Relaxed structures: P-3m1 ZrTe2(0001) on Cmcm YGe3(001)

3 cells of ZrTe2(0001) on 1 of YGe3(001), with [11-20] along [100]; the film is strained by +1.6% and +0.2% in the plane and −1.1% along its normal. The learned potential PET-MAD placed the film on the substrate, for up to three pairs of terminations. DFT then relaxed up to 6 Å on each side of the interface, with the rest of the substrate held and the rest of the film rigid, and the same atoms of each slab alone.

The interface (18 Ge, 12 Te, 6 Y and 6 Zr atoms), relaxed in r2SCAN+rVV10:
42
Lattice="3.9983 0 0 1.9991 10.5226 0 0 0 35.84" pbc="T T F"
Ge 1.998 0.544 6.561
Y 2.003 8.862 6.738
Ge 4.006 6.667 6.836
Ge 4.002 4.26 6.986
Y 3.997 1.758 8.57
Ge 2.009 6.469 8.566
Ge 1.997 3.996 8.724
Ge 4.001 9.811 8.691
Y 2.002 8.763 10.639
Ge 1.999 0.793 10.653
Ge 4.005 4.051 10.698
Ge 3.998 6.522 10.795
Ge 2.002 6.443 12.532
Y 4.002 1.751 12.6
Ge 2.005 4.005 12.577
Ge 4 9.753 12.625
Y 2.007 8.729 14.542
Ge 2.013 0.789 14.619
Ge 4.011 4.057 14.627
Ge 4.008 6.558 14.922
Ge 2.014 3.72 16.234
Ge 4.008 9.622 16.449
Ge 2.01 6.186 16.457
Y 4.015 1.587 16.72
Te 2.035 0.358 18.992
Te 4.035 3.879 19.032
Te 2.043 7.308 19.04
Zr 4.038 1.587 20.801
Zr 4.045 8.535 20.8
Zr 2.041 5.002 20.876
Te 2.045 9.72 22.497
Te 2.042 2.678 22.591
Te 4.039 6.206 22.561
Te 2.039 0.365 25.737
Te 4.039 3.873 25.737
Te 2.039 7.38 25.737
Zr 4.036 1.547 27.484
Zr 2.037 5.055 27.484
Zr 4.036 8.562 27.484
Te 2.04 2.717 29.235
Te 4.04 6.224 29.235
Te 2.04 9.732 29.235

The strained slab of P-3m1 ZrTe2(0001) alone (12 Te and 6 Zr atoms), relaxed in r2SCAN+rVV10:
18
Lattice="3.9983 0 0 1.9991 10.5226 0 0 0 24" pbc="T T F"
Te 2.057 0.406 6.879
Te 4.056 3.912 6.877
Te 2.057 7.42 6.879
Zr 4.054 1.579 8.628
Zr 2.058 5.085 8.627
Zr 4.055 8.594 8.629
Te 2.06 2.759 10.374
Te 4.059 6.266 10.373
Te 2.059 9.775 10.374
Te 2.068 0.429 13.626
Te 4.067 3.937 13.626
Te 2.068 7.444 13.626
Zr 4.064 1.611 15.372
Zr 2.065 5.119 15.372
Zr 4.064 8.626 15.372
Te 2.069 2.781 17.123
Te 4.068 6.288 17.123
Te 2.069 9.796 17.123
